Relaxed structures: Ag(111) on ZnO(10−10) (wurtzite structure)

The metal film is strained to fit the substrate, and the learned potential PET-MAD placed it. DFT then relaxed the substrate's upper half and the film's two nearest planes, with the rest of the film rigid.

The substrate's slab alone (36 O and 36 Zn atoms), relaxed in r2SCAN+rVV10:
72
Lattice="0 5.1955 0 -19.351 0 0 0 0 26.9012" pbc="T T F"
O -16.125 1.986 5.5
O -12.9 1.986 5.5
O -9.675 1.986 5.5
O -6.45 1.986 5.5
O -3.225 1.986 5.5
O 0 1.986 5.5
Zn -16.129 0.167 5.771
Zn -12.903 0.167 5.771
Zn -9.678 0.167 5.771
Zn -6.453 0.167 5.771
Zn -3.228 0.167 5.771
Zn -0.003 0.167 5.771
Zn -17.738 2.583 6.318
Zn -14.512 2.583 6.318
Zn -11.287 2.583 6.318
Zn -8.062 2.583 6.318
Zn -4.837 2.583 6.318
Zn -1.612 2.583 6.318
O -17.741 4.55 6.381
O -14.516 4.55 6.381
O -11.291 4.55 6.381
O -8.066 4.55 6.381
O -4.84 4.55 6.381
O -1.615 4.55 6.381
Zn -17.738 0.002 8.28
Zn -14.513 0.002 8.28
Zn -11.288 0.002 8.28
Zn -8.063 0.002 8.28
Zn -4.838 0.002 8.28
Zn -1.613 0.002 8.28
O -17.738 1.973 8.28
O -14.513 1.973 8.28
O -11.288 1.973 8.28
O -8.063 1.973 8.28
O -4.838 1.973 8.28
O -1.613 1.973 8.28
Zn -16.127 2.618 9.129
Zn -12.902 2.618 9.129
Zn -9.677 2.618 9.129
Zn -6.452 2.618 9.129
Zn -3.226 2.618 9.129
Zn -0.001 2.618 9.129
O -16.126 4.583 9.18
O -12.901 4.583 9.18
O -9.676 4.583 9.18
O -6.451 4.583 9.18
O -3.226 4.583 9.18
O -0.001 4.583 9.18
O -16.126 1.987 11.044
O -12.9 1.987 11.044
O -9.675 1.987 11.044
O -6.45 1.987 11.044
O -3.225 1.987 11.044
O 0 1.987 11.044
Zn -16.127 0.02 11.136
Zn -12.901 0.02 11.136
Zn -9.676 0.02 11.136
Zn -6.451 0.02 11.136
Zn -3.226 0.02 11.136
Zn -0.001 0.02 11.136
Zn -17.738 2.797 11.659
Zn -14.513 2.797 11.659
Zn -11.288 2.797 11.659
Zn -8.063 2.797 11.659
Zn -4.838 2.797 11.659
Zn -1.613 2.797 11.659
O -17.739 4.617 11.955
O -14.514 4.617 11.956
O -11.289 4.617 11.956
O -8.064 4.617 11.955
O -4.839 4.617 11.956
O -1.613 4.617 11.955

The strained film alone (56 Ag atoms), relaxed in r2SCAN+rVV10:
56
Lattice="0 5.1955 0 -19.351 0 0 0 0 26.9012" pbc="T T F"
Ag -18.969 1.914 14.324
Ag -16.206 1.914 14.326
Ag -13.443 1.913 14.325
Ag -10.679 1.913 14.325
Ag -7.914 1.913 14.324
Ag -5.148 1.914 14.326
Ag -2.382 1.914 14.325
Ag -17.564 4.513 14.334
Ag -14.804 4.511 14.323
Ag -12.051 4.51 14.324
Ag -9.292 4.51 14.325
Ag -6.528 4.511 14.324
Ag -3.761 4.512 14.325
Ag -0.99 4.514 14.34
Ag -17.595 0.956 16.664
Ag -14.831 0.954 16.663
Ag -12.067 0.954 16.663
Ag -9.303 0.954 16.662
Ag -6.538 0.955 16.662
Ag -3.774 0.955 16.663
Ag -1.009 0.956 16.665
Ag -18.974 3.552 16.663
Ag -16.209 3.552 16.664
Ag -13.446 3.552 16.664
Ag -10.683 3.552 16.663
Ag -7.919 3.552 16.663
Ag -5.154 3.553 16.662
Ag -2.389 3.552 16.663
Ag -17.598 2.583 18.979
Ag -14.833 2.583 18.979
Ag -12.069 2.583 18.979
Ag -9.305 2.583 18.979
Ag -6.54 2.583 18.979
Ag -3.776 2.583 18.979
Ag -1.011 2.583 18.979
Ag -18.98 5.181 18.979
Ag -16.216 5.181 18.979
Ag -13.451 5.181 18.979
Ag -10.687 5.181 18.979
Ag -7.922 5.181 18.979
Ag -5.158 5.181 18.979
Ag -2.394 5.181 18.979
Ag -18.98 1.717 21.332
Ag -16.216 1.717 21.332
Ag -13.451 1.717 21.332
Ag -10.687 1.717 21.332
Ag -7.922 1.717 21.332
Ag -5.158 1.717 21.332
Ag -2.394 1.717 21.332
Ag -17.598 4.315 21.332
Ag -14.833 4.315 21.332
Ag -12.069 4.315 21.332
Ag -9.305 4.315 21.332
Ag -6.54 4.315 21.332
Ag -3.776 4.315 21.332
Ag -1.011 4.315 21.332
